Relaxed structures: Fm-3m HfN(100) on I4/mmm Cs2HgO2(001)

2 cells of HfN(100) on 1 of Cs2HgO2(001), with [010] along [010]; the film is strained by −3.5% and −3.5% in the plane and +1.2% along its normal. The learned potential PET-MAD placed the film on the substrate, for up to three pairs of terminations. DFT then relaxed up to 6 Å on each side of the interface, with the rest of the substrate held and the rest of the film rigid, and the same atoms of each slab alone.

The interface (6 Cs, 12 Hf, 3 Hg, 12 N and 6 O atoms), relaxed in r2SCAN+rVV10:
39
Lattice="4.3577 0 0 0 4.3577 0 0 0 50.4" pbc="T T F"
Cs 2.184 2.185 7.58
O 0.009 0.009 8.138
Hg 0.004 0.004 10.103
O 0 0 12.071
Cs 2.179 2.179 12.485
Cs 0 0 14.981
O 2.179 2.179 15.394
Hg 2.179 2.179 17.377
O 2.179 2.179 19.361
Cs 0 0 19.774
Cs 2.179 2.179 22.27
O 0 0.003 22.653
Hg 4.354 4.342 24.734
Cs 2.169 2.134 27.505
O 0.019 4.304 28.857
Hf 0.017 4.304 30.698
N 0.018 2.125 31.255
Hf 2.196 2.125 31.327
N 2.196 4.304 31.255
N 2.196 2.125 33.429
N 0.017 4.304 33.465
Hf 0.018 2.125 33.554
Hf 2.196 4.304 33.554
Hf 2.196 2.125 35.73
Hf 0.018 4.304 35.792
N 0.018 2.125 35.915
N 2.196 4.304 35.915
Hf 0.018 2.125 38.126
N 2.196 2.125 38.126
N 0.018 4.304 38.126
Hf 2.196 4.304 38.126
N 0.019 2.124 40.411
Hf 2.197 2.124 40.407
Hf 0.018 4.303 40.407
N 2.198 4.303 40.411
Hf 0.021 2.126 42.587
Hf 2.2 4.304 42.587
N 2.2 2.126 42.829
N 0.021 4.304 42.829

The strained slab of Fm-3m HfN(100) alone (12 Hf and 12 N atoms), relaxed in r2SCAN+rVV10:
24
Lattice="4.3577 0 0 0 4.3577 0 0 0 25.6" pbc="T T F"
N 0.019 2.123 6.929
N 2.198 4.302 6.929
Hf 2.198 2.123 7.106
Hf 0.019 4.302 7.106
Hf 0.018 2.123 9.3
Hf 2.197 4.301 9.3
N 2.197 2.123 9.368
N 0.018 4.302 9.368
N 0.018 2.122 11.621
N 2.197 4.301 11.621
Hf 2.197 2.123 11.661
Hf 0.018 4.301 11.661
Hf 0.019 2.123 13.937
N 2.197 2.123 13.937
N 0.019 4.302 13.937
Hf 2.197 4.302 13.937
N 0.02 2.123 16.222
Hf 2.198 2.123 16.218
Hf 0.019 4.301 16.218
N 2.199 4.301 16.222
Hf 0.022 2.124 18.399
Hf 2.201 4.303 18.399
N 2.201 2.124 18.64
N 0.022 4.303 18.64
